Relaxed structures from a DFT study of an O vacancy near the interface of HfO2/SiO2 on Si(110)

They can include metastable forms and reference structures, such as a clean host or a free molecule. Learned potentials proposed many of the starting structures, and made any amorphous part.

A periodic cell (H8Hf68O259Si244, charge +1, net moment 1 μB), relaxed in HSE06:
579
Lattice="10.8885 11.549 0 -10.8885 11.549 0 -0.6497 0.8591 35.8661" pbc="T T T"
Si 2.396 5.858 0.19
Si 2.399 17.404 0.193
Si -2.872 6.006 0.292
Si 1.175 7.912 0.334
Si -4.179 7.981 0.278
Si 6.705 7.981 0.272
Si -8.344 9.859 0.256
Si 2.544 9.864 0.261
Si 7.9 10.041 0.349
Si -2.874 17.555 0.282
Si 1.175 19.457 0.329
Si -2.985 10.041 0.353
Si -4.125 15.514 0.356
Si 6.763 15.514 0.361
Si -4.386 11.931 0.539
Si 6.5 11.933 0.537
Si -2.78 13.601 0.526
Si 8.107 13.601 0.527
Si -8.302 13.688 0.475
Si 2.588 13.689 0.482
Si 1.108 3.945 0.553
Si -9.653 11.775 0.567
Si 1.236 11.777 0.577
Si 1.109 15.492 0.553
Si 3.922 5.972 2.091
Si 3.926 17.52 2.096
Si -5.587 7.916 2.197
Si 5.298 7.917 2.192
Si -7.004 9.806 2.23
Si 3.883 9.809 2.235
Si -1.557 5.989 2.284
Si -0.173 7.926 2.293
Si -1.562 9.864 2.281
Si -5.542 15.625 2.274
Si 5.35 15.625 2.282
Si -1.559 17.537 2.275
Si -0.175 19.474 2.286
Si -1.564 21.411 2.275
Si -1.453 2.107 2.43
Si -5.715 11.763 2.408
Si 5.175 11.764 2.41
Si -6.962 13.736 2.383
Si -1.454 13.656 2.428
Si 3.929 13.736 2.391
Si -0.125 0.178 2.456
Si -0.2 4.066 2.455
Si -0.125 11.73 2.468
Si -0.201 15.616 2.451
Si 2.581 6.002 4.117
Si 2.585 17.55 4.121
Si -2.889 6.01 4.217
Si -4.276 7.907 4.174
Si 1.181 7.906 4.215
Si 6.606 7.909 4.167
Si -8.33 9.806 4.2
Si -2.902 9.824 4.217
Si 2.557 9.81 4.206
Si 7.984 9.822 4.213
Si -4.257 11.748 4.245
Si 6.632 11.748 4.247
Si -4.239 15.634 4.226
Si 6.654 15.634 4.235
Si -2.895 17.559 4.205
Si 1.181 19.452 4.208
Si 1.199 4.104 4.313
Si -9.649 11.746 4.311
Si 1.238 11.75 4.327
Si -8.357 13.72 4.269
Si -2.916 13.682 4.258
Si 2.533 13.722 4.277
Si 7.976 13.681 4.264
Si 1.2 15.654 4.306
Si -1.539 6.007 6.145
Si 3.902 5.998 6.094
Si -5.615 7.909 6.108
Si 5.262 7.914 6.099
Si -6.964 9.828 6.126
Si -1.54 9.832 6.149
Si 3.92 9.837 6.134
Si -5.624 11.764 6.144
Si 5.267 11.769 6.147
Si -5.619 15.629 6.129
Si 5.276 15.63 6.141
Si 3.908 17.546 6.101
Si -1.546 17.555 6.131
Si -0.163 19.457 6.143
Si -1.541 21.375 6.143
Si -1.532 2.147 6.182
Si -0.179 4.086 6.221
Si -0.163 7.915 6.152
Si -0.181 11.764 6.185
Si 10.707 11.758 6.163
Si -6.968 13.702 6.156
Si -1.536 13.699 6.175
Si 3.922 13.706 6.166
Si -0.181 15.637 6.208
Si -4.285 7.913 8.041
Si 6.586 7.918 8.03
Si -9.679 11.761 8.033
Si -2.927 17.559 8.027
Si 1.193 4.076 8.138
Si -2.909 6.007 8.05
Si 2.555 5.993 8.056
Si 1.213 7.934 8.059
Si -8.324 9.839 8.056
Si -2.923 9.835 8.067
Si 7.959 9.831 8.058
Si 2.562 9.858 8.069
Si -4.273 11.773 8.057
Si 1.204 11.776 8.067
Si 6.622 11.777 8.059
Si -8.338 13.702 8.068
Si -2.908 13.701 8.095
Si 2.558 13.709 8.084
Si 7.989 13.703 8.109
Si -4.272 15.623 8.055
Si 1.193 15.629 8.122
Si 6.627 15.624 8.068
Si 2.57 17.537 8.07
Si 1.214 19.47 8.05
Si -1.482 6.028 9.912
Si 5.203 7.927 9.942
Si -0.198 11.763 9.93
Si 10.68 11.753 9.873
Si -1.512 17.585 9.889
Si -1.493 2.152 10.015
Si 3.881 5.967 10.02
Si -5.648 7.91 9.964
Si -0.148 7.951 9.967
Si -7 9.841 10.018
Si -1.546 9.849 9.978
Si 3.882 9.873 10.033
Si -5.658 11.772 9.952
Si 5.257 11.786 9.967
Si -7.023 13.709 10.014
Si -1.506 13.701 10.001
Si 3.882 13.715 10.031
Si -5.625 15.611 9.982
Si 5.301 15.604 10.014
Si -0.196 15.657 10.029
Si 3.906 17.506 10.041
Si -0.157 19.491 9.951
Si -1.555 21.388 9.969
Si -0.172 4.1 10.07
Si -2.798 6.034 11.81
Si -4.195 7.908 11.798
Si 6.619 7.939 11.788
Si -9.785 11.753 11.759
Si -4.26 11.789 11.815
Si 1.098 11.773 11.848
Si 6.669 11.813 11.829
Si -4.09 15.627 11.773
Si 6.858 15.607 11.807
Si -2.878 17.614 11.755
Si 1.236 7.905 11.872
Si -2.875 9.865 11.929
Si 7.997 9.851 11.921
Si -8.536 13.738 11.853
Si -2.869 13.65 11.915
Si 2.362 13.748 11.866
Si 1.225 19.439 11.855
Si 2.521 5.968 11.981
Si -8.39 9.864 11.951
Si 2.499 9.889 11.98
Si 8.112 13.641 11.987
Si 2.531 17.515 11.996
Si 1.018 4.093 12.124
Si 1.013 15.646 12.053
Si -5.544 15.69 13.521
Si 5.38 15.691 13.533
Si -5.747 12 13.583
Si 5.164 12.034 13.576
Si -7.059 13.913 13.594
Si 3.841 13.94 13.604
Si -5.527 8.035 13.691
Si 5.29 8.063 13.703
Si -6.814 9.95 13.717
Si -1.66 17.586 13.726
Si -0.112 19.355 13.744
Si -0.148 23.251 13.71
Si -1.596 6.034 13.814
Si 4.03 6.033 13.804
Si -0.087 7.847 13.77
Si -1.422 9.738 13.83
Si 4.046 10.015 13.772
Si -0.209 11.806 13.784
Si 4.058 17.576 13.821
Si -1.448 21.247 13.82
Si -1.783 13.499 14.019
Si -0.531 15.561 13.958
Si -1.651 1.92 14.12
Si -0.439 4.021 14.153
O -9.682 11.757 14.702
H -5.013 12.191 14.835
H 5.895 12.284 14.821
H -2.587 6.238 14.908
H -2.614 17.751 14.859
O -4.586 8.375 14.995
O 6.269 8.377 14.982
O 0.941 12.165 14.952
O -7.605 14.34 15.125
O 3.322 14.356 15.145
O 0.803 19.357 15.147
O 0.817 7.935 15.174
O -5.276 15.54 15.19
O 5.661 15.537 15.197
O 3.472 5.487 15.292
O -2.153 9.304 15.252
O 3.53 17.042 15.325
O -2.191 20.871 15.255
O -7.055 9.78 15.35
O 3.739 10.001 15.398
O 8.28 13.046 15.426
O -2.682 13.097 15.377
O 0.193 15.8 15.449
O 0.262 4.245 15.662
Si -6.799 15.599 15.833
Si -3.613 9.241 15.937
Si 7.223 9.264 15.92
Si 4.146 15.598 15.86
O -3.98 10.812 16.135
O 6.842 10.832 16.1
Si -9.676 11.474 16.277
O 0.29 10.235 16.467
Si 0.991 11.709 16.506
Si 0.933 20.12 16.549
O 0.387 21.643 16.477
Si 0.864 8.723 16.57
Si 7.651 12.14 16.634
Si -3.248 12.184 16.613
Si -7.452 9.888 16.884
Si 3.321 10.108 16.93
O -8.245 11.3 16.995
O -10.413 12.673 17.004
Si -0.186 15.963 16.974
O 2.495 11.503 17.092
O 2.441 20.172 17.128
Si -0.092 4.51 17.202
O 2.357 8.821 17.181
O 7.125 8.536 17.345
O -1.572 16.755 17.288
O -1.432 5.409 17.386
O -3.673 8.499 17.358
O -6.859 15.475 17.425
O -4.367 12.971 17.506
O 4.113 15.453 17.452
O 8.811 11.6 17.636
O -2.044 11.783 17.634
O 6.605 12.975 17.572
O -0.055 8.028 17.675
O -0.343 14.509 17.699
O 0.039 19.428 17.678
O 0.99 16.727 17.79
O -0.431 3.171 18.042
O 1.111 5.255 17.999
O -6.361 9.868 18.081
O 4.444 10.067 18.1
Si 0.48 1.904 18.391
Si -2.332 17.25 18.602
O -3.913 17.427 18.572
Si -2.187 5.781 18.739
O -3.776 5.909 18.681
O -8.945 13.815 18.996
O -1.95 18.825 19.016
Si -4.373 13.364 19.079
O 1.98 13.9 19.074
Si 0.39 14.175 19.077
O -1.862 7.359 19.208
Hf -3.965 7.98 19.193
Si -0.371 8.059 19.236
Si 6.61 13.331 19.155
Si -0.432 19.412 19.192
Hf -4.073 19.482 19.151
O -3.586 14.737 19.283
Hf -7.273 15.237 19.324
O 7.37 14.711 19.397
Hf 3.778 15.2 19.369
Si 1.185 16.926 19.383
Hf 9.177 11.05 19.468
Hf -1.715 11.225 19.488
O -0.089 0.973 19.63
Si 1.281 5.594 19.594
O 4.74 7.97 19.624
Si -6.614 9.441 19.643
Si 4.234 9.563 19.642
O -6.058 7.869 19.683
O -5.878 13.611 19.723
O 2.869 5.62 19.84
O -3.083 9.702 19.831
O 5.11 13.553 19.815
O 2.707 16.898 19.755
O -0.454 9.516 19.938
O 7.769 9.571 19.859
O -0.195 12.908 19.902
O 0.419 18.24 19.945
O 0.632 7.036 19.975
O 7.381 12.137 19.992
O -3.594 12.21 19.957
O -1.956 16.544 20.02
O -0.473 20.827 19.967
O -1.831 4.989 20.104
O -8.096 9.751 20.148
O 0.367 15.594 20.062
O 2.776 9.901 20.201
O 0.641 4.401 20.462
O -5.906 16.294 20.478
O 5.067 16.397 20.499
Hf -3.834 4.576 20.742
O -5.564 10.095 20.68
O 5.317 10.149 20.685
Hf -3.951 16.09 20.682
O -4.087 6.756 21.043
O -4.248 18.25 20.971
Hf -9.246 12.949 21.051
O -7.887 14.456 21.119
Hf 1.757 12.9 21.16
O 3.11 14.428 21.174
Hf 4.413 6.615 21.337
O 9.111 11.172 21.517
O -1.806 11.342 21.525
Hf 4.652 18.237 21.509
Hf 6.983 10.728 21.591
Hf -3.918 10.789 21.577
O -7.677 11.986 21.77
Hf -0.888 16.443 21.85
Hf -0.734 4.543 21.92
O 3.038 7.935 21.994
O -10.118 11.135 21.983
O 0.782 11.16 21.973
O 3.283 11.983 22.003
Hf -6.283 13.627 21.965
O -4.5 14.607 22.025
O -1.24 7.55 22.136
Hf -8.356 9.963 22.149
Hf 4.685 13.637 22.075
O 6.451 14.64 22.099
O -1.357 18.765 22.09
O 3.192 19.505 22.053
Hf 2.522 9.95 22.221
Hf -0.875 20.849 22.213
Hf -0.829 9.521 22.26
O -2.701 5.044 22.513
O -2.892 16.581 22.497
O -3.035 20.66 22.544
O -3.043 9.249 22.573
O -5.207 11.986 22.612
O 5.772 11.969 22.643
O -1.422 2.775 22.689
O -1.355 14.648 22.708
O 0.744 17.027 22.654
O 1.033 2.108 22.798
O 3.394 5.557 22.771
Hf -3.025 7.148 22.818
O 1.088 13.669 22.822
O 3.533 17.117 22.799
Hf -3.25 18.634 22.822
O 0.978 20.224 22.866
O 0.499 5.511 23.002
O -5.165 7.414 23.149
O 5.57 7.385 23.079
O 0.981 8.805 23.056
Hf 10.193 12.326 23.228
Hf -0.753 12.537 23.215
Hf 1.868 18.456 23.404
Hf 1.764 6.948 23.462
O -7.112 14.421 23.698
Hf -3.291 14.576 23.719
O -7.059 10.009 23.77
O 3.823 9.953 23.814
O -2.638 12.694 23.757
O 3.809 14.443 23.77
Hf 7.636 14.361 23.779
O -1.093 10.6 23.9
O 8.292 12.422 23.904
O -1.052 21.921 23.861
O -4.887 16.251 24.442
O 6.025 16.203 24.468
Hf -6.864 16.378 24.512
Hf -5.97 8.489 24.648
O -4.551 10.117 24.647
O 6.33 10.053 24.619
Hf 5.004 11.606 24.582
Hf -5.856 11.682 24.581
Hf 4.068 16.379 24.567
Hf 4.909 8.433 24.66
Hf -8.941 13.804 24.73
O -2.562 18.251 24.739
O -2.514 6.71 24.767
O 3.342 7.059 24.816
O -4.807 13.436 24.79
O 6.088 13.365 24.788
Hf 1.952 13.839 24.753
O 3.386 18.645 24.825
O -10.627 12.612 24.988
O 0.187 12.769 25.002
O 2.122 4.239 25.26
O -7.699 12.309 25.258
O 3.165 12.296 25.253
O 2.114 15.827 25.259
O 0.694 18.254 25.253
O 0.714 6.751 25.372
Hf 8.328 10.479 25.42
Hf -2.578 10.454 25.453
O -2.908 3.465 25.655
O -2.917 15.088 25.652
Hf -3.704 5.417 26.015
O -4.988 7.051 26.019
O -1.127 9.165 25.963
Hf -3.732 16.98 26.05
O -5.018 18.616 26.026
O -1.144 20.695 26.01
Hf -1.05 7.285 26.137
Hf -1.051 18.819 26.08
O -1.996 12.003 26.429
O 8.965 11.957 26.471
O -6.326 9.214 26.606
O 4.521 9.206 26.621
O -5.567 11.785 26.642
O 5.286 11.772 26.631
O 3.925 5.388 26.656
Hf -4.401 13.87 26.735
Hf 6.44 13.87 26.743
O 3.91 16.949 26.667
Hf 1.794 5.634 26.808
Hf 1.761 17.218 26.809
O -9.255 13.568 26.875
O 1.633 13.573 26.882
Hf -0.083 12.069 27.021
O -3.47 9.775 27.118
O 7.384 9.819 27.072
Hf -10.927 12.031 27.054
O -6.441 14.084 27.206
O 4.419 14.091 27.201
O -2.266 6.089 27.33
O -2.272 17.673 27.317
O -9.107 10.802 27.375
O 1.74 10.824 27.365
Hf -7.589 12.33 27.415
Hf 3.271 12.315 27.408
O -4.631 15.798 27.422
O 6.244 15.802 27.402
Hf -6.393 7.315 27.473
Hf 4.464 7.316 27.498
O 0.179 4.654 27.581
O 2.454 7.514 27.613
O 0.165 16.179 27.559
O 2.485 19.088 27.573
Hf -5.124 10.184 27.941
Hf 5.745 10.179 27.934
O -0.031 18.877 27.912
O -0.119 7.412 28.001
Hf 1.125 9.03 28.277
Hf 1.151 20.56 28.261
O -0.415 13.3 28.448
Hf -6.458 15.7 28.435
Hf 4.416 15.717 28.431
O -0.383 1.725 28.479
O 2.492 4.52 28.473
O -0.489 10.453 28.47
O -4.029 13.172 28.517
O 6.853 13.165 28.501
O 2.473 16.084 28.465
O -0.455 21.973 28.489
Hf 1.061 3.023 28.707
Hf 1.06 14.572 28.7
Hf -1.093 5.653 29.001
O -5.526 8.488 28.951
O 5.371 8.478 28.955
O -6.563 11.415 29.013
O 4.309 11.411 29.007
Hf -1.091 17.185 28.973
O -5.972 17.584 29.049
O 4.918 17.592 29.044
O -8.225 13.354 29.255
O 2.652 13.353 29.259
O 8.072 11.281 29.643
O -2.614 4.606 29.736
O -2.839 11.268 29.663
O -2.605 16.142 29.721
Si -1.363 10.632 29.835
Si -1.353 22.176 29.837
Si -3.558 12.688 29.97
Si 7.335 12.688 29.956
O 0.216 4.318 30.139
O 1.76 8.95 30.076
O 0.219 15.868 30.132
O 1.764 20.466 30.065
O -1.633 9.161 30.341
O -6.194 14.82 30.331
O 4.689 14.823 30.326
O -1.67 20.711 30.331
Hf -6.765 12.665 30.598
Hf 4.12 12.665 30.591
O -2.53 13.719 30.638
O 8.354 13.725 30.625
O -1.13 18.291 30.605
O -1.146 6.731 30.654
Hf -5.513 7.205 30.655
Hf 5.375 7.194 30.661
O -0.469 11.487 30.864
O -4.841 12.439 30.907
O 6.048 12.431 30.886
O -0.463 23.019 30.878
O -3.65 7.558 31.036
O -3.645 19.068 31.041
Si -2.702 3.722 31.076
Si -2.697 15.271 31.071
Si -2.088 7.9 31.215
Si -2.086 19.435 31.199
O -6.887 8.372 31.389
O 4 8.369 31.381
Si 2.408 8.472 31.5
Si 2.408 20.012 31.499
O 0.438 2.297 31.645
O 0.437 13.849 31.64
Si 0.066 3.88 31.714
Si 0.071 15.432 31.707
Si -5.681 15.571 31.73
Si 5.205 15.574 31.727
O -6.04 17.117 31.722
O 4.857 17.122 31.713
O 1.794 7.033 31.915
O -4.082 15.433 31.871
O 6.801 15.421 31.878
O 1.801 18.574 31.921
O -1.485 4.064 32.11
O -7.586 11.76 32.126
O 3.306 11.765 32.126
Si -11.105 12.432 32.137
Si -0.218 12.435 32.132
O -1.481 15.625 32.102
O 2 21.052 32.649
O 1.108 4.653 32.669
O 2.015 9.503 32.663
O 1.116 16.196 32.666
O -1.865 19.86 32.74
O -1.885 8.33 32.758
O -6.445 14.636 32.83
O 4.436 14.646 32.831
O -1.595 12.651 32.943
O 9.29 12.651 32.939
Si -8.601 11.011 33.14
Si 2.291 11.017 33.142
O -10.019 11.771 33.111
O 0.869 11.768 33.101
Si 1.286 6.192 33.188
Si 1.293 17.732 33.192
O -0.184 6.614 33.673
O -0.179 18.147 33.676
Si -1.305 7.678 34.094
Si -1.299 19.217 34.086
O 2.267 6.415 34.478
Si -1.918 12.697 34.519
Si 8.966 12.698 34.515
Si -6.527 14.607 34.461
Si 4.36 14.612 34.462
O 2.273 17.957 34.483
O -8.142 10.919 34.701
O 2.745 10.935 34.706
O -2.472 6.899 34.892
H 5.156 8.815 34.946
O -2.709 11.334 34.913
O 8.176 11.334 34.909
O -2.733 14.039 34.935
O 8.153 14.04 34.935
O -8.07 14.623 34.938
O 2.819 14.624 34.944
O -2.476 18.449 34.88
H -5.73 8.815 34.953
O -0.621 8.828 35.002
O -5.85 13.241 35.018
O 5.04 13.245 35.015
O -5.764 15.957 34.953
O 5.123 15.961 34.959
O -0.617 20.369 34.993
O -0.502 1.246 35.236
O -0.5 12.795 35.243
H -0.488 4.632 35.283
H -0.481 16.176 35.279
